Relaxed surfaces of NbCuGa2 (P4/mmm)

Miller indices refer to the conventional cell with roughly a = 3.9 Å, c = 3.8 Å. A slab's termination, or an adsorbate's site, needn't be the most stable one. Unless it was free, the lattice is the bulk crystal's, which may come from another functional.

A (111) slab (7 Cu, 14 Ga and 7 Nb atoms), relaxed in r2SCAN:
28
Lattice="5.4565 0 0 2.6074 4.7932 0 0 0 28.2321" pbc="T T F"
Ga 2.763 0.052 7.18
Ga 1.366 2.403 7.18
Cu 4.056 2.411 7.326
Nb 0.041 0.024 7.536
Ga 4.102 0.846 9.601
Cu 1.439 0.855 9.614
Ga 2.704 3.199 9.601
Nb 5.436 3.231 9.652
Nb 2.843 1.69 11.882
Ga 5.572 1.686 11.855
Ga 4.143 4.089 11.855
Cu 6.87 4.083 11.881
Nb 0.242 0.144 14.116
Ga 2.97 0.144 14.116
Ga 1.545 2.54 14.116
Cu 4.274 2.54 14.116
Cu 1.677 0.997 16.351
Ga 4.404 0.992 16.377
Ga 2.975 3.395 16.377
Nb 5.704 3.391 16.35
Nb 3.111 1.849 18.58
Ga 5.844 1.881 18.632
Ga 4.445 4.234 18.632
Cu 7.108 4.225 18.619
Nb 0.443 0.263 20.696
Cu 4.492 2.67 20.907
Ga 3.176 0.235 21.053
Ga 1.725 2.678 21.053

A (100) slab (4 Cu, 8 Ga and 4 Nb atoms), relaxed in r2SCAN with the first 8 atoms held:
16
Lattice="3.7719 0 0 0 3.9428 0 0 0 28.5798" pbc="T T F"
Ga 1.886 0 11.333
Cu 0 1.971 11.333
Nb 0 0 13.304
Ga 1.886 1.971 13.304
Ga 1.886 0 15.276
Cu 0 1.971 15.276
Nb 0 0 17.247
Ga 1.886 1.971 17.247
Ga 1.886 0 7.329
Cu 0 1.971 7.437
Ga 1.886 1.971 9.273
Nb 0 0 9.419
Ga 1.886 0 19.232
Cu 0 1.971 19.229
Nb 0 0 21.079
Ga 1.886 1.971 21.359

A (211) slab (14 Cu, 28 Ga and 14 Nb atoms), relaxed in r2SCAN:
56
Lattice="5.4565 0 0 0.4832 13.4552 0 0 0 25.9615" pbc="T T F"
Ga 4.82 13.444 7.519
Cu 1.958 13.265 7.607
Ga 3.274 11.051 7.985
Ga 3.047 4.29 8.174
Nb 0.521 11.169 8.349
Nb 0.327 4.4 8.408
Ga 1.589 2.103 8.743
Ga 1.852 8.879 8.775
Cu 4.368 2.146 8.883
Cu 4.456 8.925 8.899
Ga 0.293 6.788 9.494
Nb 3.03 6.596 9.757
Ga 0.626 13.361 9.909
Nb 3.36 13.361 9.871
Cu 1.677 4.339 10.613
Ga 4.411 4.399 10.606
Cu 1.939 11.062 10.57
Ga 4.595 11.077 10.576
Ga 2.979 2.143 11.332
Ga 3.177 8.814 11.308
Nb 0.249 2.115 11.427
Nb 0.46 8.842 11.363
Ga 1.728 6.561 12.118
Cu 4.489 6.593 12.117
Ga 2.067 13.332 12.239
Cu 4.766 13.331 12.247
Ga 0.362 4.315 12.981
Nb 3.091 4.315 12.981
Ga 0.604 11.042 12.981
Nb 3.332 11.042 12.981
Cu 1.899 8.753 13.715
Ga 4.597 8.752 13.722
Cu 1.693 2.036 13.845
Ga 4.454 2.068 13.843
Nb 0.476 6.514 14.535
Ga 3.203 6.486 14.629
Nb 0.748 13.242 14.599
Ga 3.487 13.271 14.654
Cu 4.504 4.29 15.348
Ga 1.771 4.23 15.355
Ga 2.069 11.007 15.386
Cu 4.726 11.022 15.391
Ga 0.582 8.723 16.052
Nb 3.305 8.723 16.091
Nb 3.151 2.033 16.204
Ga 0.431 1.841 16.468
Cu 1.814 6.483 17.079
Cu 2.209 13.159 17.063
Ga 4.592 6.526 17.218
Ga 4.813 13.205 17.186
Nb 0.398 4.229 17.553
Nb 0.687 10.915 17.612
Ga 3.134 4.339 17.787
Ga 3.39 11.033 17.976
Ga 1.845 8.641 18.443
Cu 4.707 8.819 18.355

A (101) slab (12 Cu, 24 Ga and 12 Nb atoms), relaxed in r2SCAN:
48
Lattice="5.4565 0 0 0 7.8856 0 0 0 31.1334" pbc="T T F"
Cu 1.389 5.914 7.595
Ga 4.162 5.914 7.587
Ga 2.716 0.029 8.492
Ga 2.716 3.914 8.492
Nb 5.448 4.024 8.892
Nb 5.448 7.804 8.892
Cu 3.929 1.971 9.718
Ga 1.33 1.971 9.945
Ga 1.387 5.914 10.169
Cu 4.026 5.914 10.198
Nb 2.628 0.044 11.464
Ga 5.349 0.031 11.5
Nb 2.628 3.898 11.464
Ga 5.349 3.912 11.5
Cu 1.193 1.971 12.847
Ga 3.913 1.971 12.838
Ga 3.915 5.914 12.833
Cu 1.209 5.914 12.854
Nb 5.215 0.004 14.212
Ga 2.489 3.949 14.193
Nb 5.215 3.939 14.212
Ga 2.489 7.879 14.193
Ga 1.067 1.971 15.567
Cu 3.795 1.971 15.579
Ga 1.057 5.914 15.567
Cu 3.786 5.914 15.555
Ga 5.092 0.006 16.94
Nb 2.365 3.946 16.922
Ga 5.092 3.937 16.94
Nb 2.365 7.882 16.922
Cu 0.915 1.971 18.279
Ga 3.665 1.971 18.3
Cu 0.931 5.914 18.286
Ga 3.667 5.914 18.296
Ga 2.231 3.974 19.633
Ga 2.231 7.855 19.633
Nb 4.953 3.987 19.67
Nb 4.953 7.841 19.67
Cu 3.555 1.971 20.936
Ga 0.737 1.971 20.965
Ga 0.794 5.914 21.189
Cu 3.652 5.914 21.416
Nb 2.133 0.081 22.241
Nb 2.133 3.862 22.241
Ga 4.864 3.972 22.642
Ga 4.864 7.857 22.642
Cu 0.735 1.971 23.538
Ga 3.418 1.971 23.546
